Relaxed structures: F-43m CdTe(110) on P43212 Cu2S(101)

3 cells of CdTe(110) on 2 of Cu2S(101), with [1-1-2] along [010]; the film is strained by +4.4% and −0.7% in the plane and −1.4% along its normal. The learned potential PET-MAD placed the film on the substrate, for up to three pairs of terminations. DFT then relaxed up to 6 Å on each side of the interface, with the rest of the substrate held and the rest of the film rigid, and the same atoms of each slab alone.

The interface (30 Cd, 96 Cu, 48 S and 30 Te atoms), relaxed in r2SCAN+rVV10:
204
Lattice="7.9366 0 0 0 11.8035 0 0 0 57.6" pbc="T T F"
S 2.312 8.39 6.797
S 6.281 8.39 6.797
Cu 0.335 9.281 7.186
Cu 4.303 9.281 7.186
S 0.281 11.798 7.784
S 4.25 11.798 7.784
Cu 2.308 10.469 7.971
Cu 6.276 10.469 7.971
Cu 2.368 1.155 8.097
Cu 6.336 1.155 8.097
Cu 3.381 7.188 8.238
Cu 7.349 7.188 8.238
S 1.907 3.257 8.569
S 5.875 3.257 8.569
Cu 3.878 4.151 9.062
Cu 7.846 4.151 9.062
Cu 1.49 8.325 9.334
Cu 5.458 8.325 9.334
Cu 0.446 1.541 9.634
Cu 4.414 1.541 9.634
Cu 0.301 10.56 9.723
Cu 4.27 10.56 9.723
S 0.519 6.276 9.839
S 4.488 6.276 9.839
Cu 2.539 5.673 10.692
Cu 6.507 5.673 10.692
Cu 2.267 3.015 10.792
Cu 6.236 3.015 10.792
S 2.293 9.864 10.791
S 6.262 9.864 10.791
Cu 3.635 7.995 11.194
Cu 7.604 7.995 11.194
Cu 1.633 0.177 11.491
Cu 5.602 0.177 11.491
S 3.648 1.327 11.736
S 7.617 1.327 11.736
S 1.974 4.513 12.561
S 5.942 4.513 12.561
Cu 0.005 5.604 12.874
Cu 3.974 5.604 12.874
Cu 1.332 9.548 12.875
Cu 5.3 9.548 12.875
Cu 0.652 2.766 13.19
Cu 4.62 2.766 13.19
S 0.01 7.798 13.495
S 3.978 7.798 13.495
Cu 3.963 11.735 13.515
Cu 7.931 11.735 13.515
Cu 1.979 7.152 14.429
Cu 5.947 7.152 14.429
S 1.994 11.089 14.448
S 5.962 11.089 14.448
Cu 2.636 4.317 14.754
Cu 6.605 4.317 14.754
Cu 1.99 1.479 15.069
Cu 5.958 1.479 15.069
Cu 3.316 9.338 15.068
Cu 7.284 9.338 15.068
S 3.958 2.57 15.383
S 7.927 2.57 15.383
S 1.974 5.847 16.298
S 5.942 5.847 16.298
Cu 0.005 6.938 16.612
Cu 3.974 6.938 16.612
Cu 1.332 10.882 16.612
Cu 5.3 10.882 16.612
Cu 0.652 4.1 16.927
Cu 4.62 4.1 16.927
S 0.01 9.132 17.233
S 3.978 9.132 17.233
Cu 3.963 1.265 17.252
Cu 7.931 1.265 17.252
S 1.994 0.62 18.186
S 5.962 0.62 18.186
Cu 1.979 8.486 18.166
Cu 5.947 8.486 18.166
Cu 2.636 5.651 18.491
Cu 6.605 5.651 18.491
Cu 1.99 2.813 18.806
Cu 5.958 2.813 18.806
Cu 3.316 10.672 18.806
Cu 7.284 10.672 18.806
S 3.958 3.904 19.12
S 7.927 3.904 19.12
S 1.974 7.182 20.035
S 5.942 7.182 20.035
Cu 1.332 0.413 20.35
Cu 5.3 0.413 20.35
Cu 0.005 8.272 20.349
Cu 3.974 8.272 20.349
Cu 0.652 5.434 20.664
Cu 4.62 5.434 20.664
Cu 3.963 2.599 20.989
Cu 7.931 2.599 20.989
S 0.01 10.466 20.97
S 3.978 10.466 20.97
S 1.994 1.954 21.923
S 5.962 1.954 21.923
Cu 1.979 9.82 21.903
Cu 5.947 9.82 21.903
Cu 2.636 6.985 22.229
Cu 6.605 6.985 22.229
Cu 3.316 0.203 22.543
Cu 7.284 0.203 22.543
Cu 1.99 4.147 22.544
Cu 5.958 4.147 22.544
S 3.958 5.238 22.857
S 7.927 5.238 22.857
S 1.697 8.432 23.729
S 5.805 8.409 23.749
Cu 3.732 9.4 23.894
Cu 7.665 9.629 24.079
Cu 1.655 1.647 24.152
Cu 5.575 1.791 24.191
S 4.47 11.574 24.502
Cu 4.436 6.75 24.597
Cu 0.507 3.92 24.738
Cu 4.445 4.061 24.665
Cu 0.476 6.592 24.655
S 0.184 11.747 24.677
Cu 2.401 11.311 25.294
S 2.554 3.223 25.51
S 6.335 3.489 25.608
Cu 6.635 7.999 25.816
Cu 2.58 8.07 25.782
Cu 7.362 1.516 26.127
Cu 1.881 5.227 26.339
Cu 6.719 10.797 26.291
Cu 4.832 0.791 26.431
Cu 5.882 5.585 26.467
S 3.805 6.369 26.763
S 0.047 6.398 26.898
S 2.108 10.046 27.214
Cu 2.869 2.047 27.38
Cu 5.402 2.951 27.599
Cu 1.047 0.139 27.658
S 5.965 9.128 27.7
Cu 1.011 8.176 27.834
Cu 4.267 10.614 27.855
S 0.646 2.297 27.97
Cu 3.864 8.184 28.075
Cu 6.631 0.767 28.429
S 4.354 0.941 28.667
Cu 7.539 10.214 28.726
Te 5.257 4.147 29.911
Cd 4.973 6.924 30.163
Te 2.303 8.061 30.192
Cd 2.755 10.911 30.216
Cd 7.787 2.934 30.3
Te 0.023 11.769 30.653
Cd 4.104 2.993 32.267
Te 1.373 3.916 32.436
Te 6.528 7.772 32.383
Te 4 0.114 32.535
Cd 1.269 6.747 32.508
Cd 6.453 10.557 32.657
Te 7.901 0.023 34.721
Cd 7.893 2.901 34.722
Te 5.255 3.958 34.721
Cd 5.247 6.836 34.722
Te 2.61 7.892 34.721
Cd 2.601 10.77 34.722
Te 3.933 0.023 36.996
Cd 3.924 2.901 36.998
Te 1.287 3.958 36.996
Cd 1.279 6.836 36.998
Te 6.578 7.892 36.996
Cd 6.57 10.77 36.998
Te 7.901 0.023 39.271
Cd 7.893 2.901 39.273
Te 5.255 3.958 39.271
Cd 5.247 6.836 39.273
Te 2.61 7.892 39.271
Cd 2.601 10.77 39.273
Te 3.933 0.023 41.547
Cd 3.924 2.901 41.549
Te 1.287 3.958 41.547
Cd 1.279 6.836 41.549
Te 6.578 7.892 41.547
Cd 6.57 10.77 41.549
Te 7.901 0.023 43.822
Cd 7.893 2.901 43.824
Te 5.255 3.958 43.822
Cd 5.247 6.836 43.824
Te 2.61 7.892 43.822
Cd 2.601 10.77 43.824
Te 3.933 0.023 46.098
Cd 3.924 2.901 46.099
Te 1.287 3.958 46.098
Cd 1.279 6.836 46.099
Te 6.578 7.892 46.098
Cd 6.57 10.77 46.099
Te 7.928 0.053 48.343
Te 5.282 3.988 48.343
Te 2.637 7.922 48.343
Cd 7.921 2.939 48.441
Cd 5.275 6.874 48.441
Cd 2.63 10.808 48.441
Cd 3.557 2.587 50.033
Cd 0.912 6.522 50.033
Cd 6.203 10.456 50.033
Te 1.188 3.858 50.81
Te 6.48 7.793 50.81
Te 3.834 11.727 50.81

The strained slab of F-43m CdTe(110) alone (30 Cd and 30 Te atoms), relaxed in r2SCAN+rVV10:
60
Lattice="7.9366 0 0 0 11.8035 0 0 0 34.56" pbc="T T F"
Te 5.209 3.861 6.881
Te 2.563 7.795 6.881
Te 7.854 11.729 6.88
Cd 7.581 2.593 7.653
Cd 4.935 6.528 7.654
Cd 2.29 10.463 7.654
Cd 4 2.95 9.246
Cd 1.354 6.883 9.247
Cd 6.645 10.818 9.246
Te 4.003 0.064 9.349
Te 1.358 3.998 9.349
Te 6.649 7.933 9.35
Te 0.006 0.034 11.59
Cd 7.935 2.912 11.592
Te 5.298 3.969 11.59
Cd 5.289 6.847 11.592
Te 2.652 7.903 11.59
Cd 2.644 10.781 11.592
Te 3.975 0.034 13.866
Cd 3.966 2.912 13.868
Te 1.329 3.969 13.866
Cd 1.321 6.847 13.868
Te 6.62 7.903 13.866
Cd 6.612 10.781 13.868
Te 0.006 0.034 16.141
Cd 7.935 2.912 16.143
Te 5.298 3.969 16.141
Cd 5.289 6.847 16.143
Te 2.652 7.903 16.141
Cd 2.644 10.781 16.143
Te 3.975 0.034 18.417
Cd 3.966 2.912 18.418
Te 1.329 3.969 18.417
Cd 1.321 6.847 18.418
Te 6.62 7.903 18.417
Cd 6.612 10.781 18.418
Te 0.006 0.034 20.692
Cd 7.935 2.912 20.694
Te 5.298 3.969 20.692
Cd 5.289 6.847 20.694
Te 2.652 7.903 20.692
Cd 2.644 10.781 20.694
Te 3.975 0.034 22.967
Cd 3.966 2.912 22.969
Te 1.329 3.969 22.967
Cd 1.321 6.847 22.969
Te 6.62 7.903 22.967
Cd 6.612 10.781 22.969
Te 0.033 0.064 25.212
Te 5.325 3.999 25.212
Te 2.679 7.933 25.212
Cd 0.026 2.95 25.311
Cd 5.318 6.885 25.311
Cd 2.672 10.819 25.311
Cd 3.599 2.598 26.903
Cd 0.954 6.533 26.903
Cd 6.245 10.467 26.903
Te 1.231 3.869 27.68
Te 6.522 7.804 27.68
Te 3.876 11.738 27.68
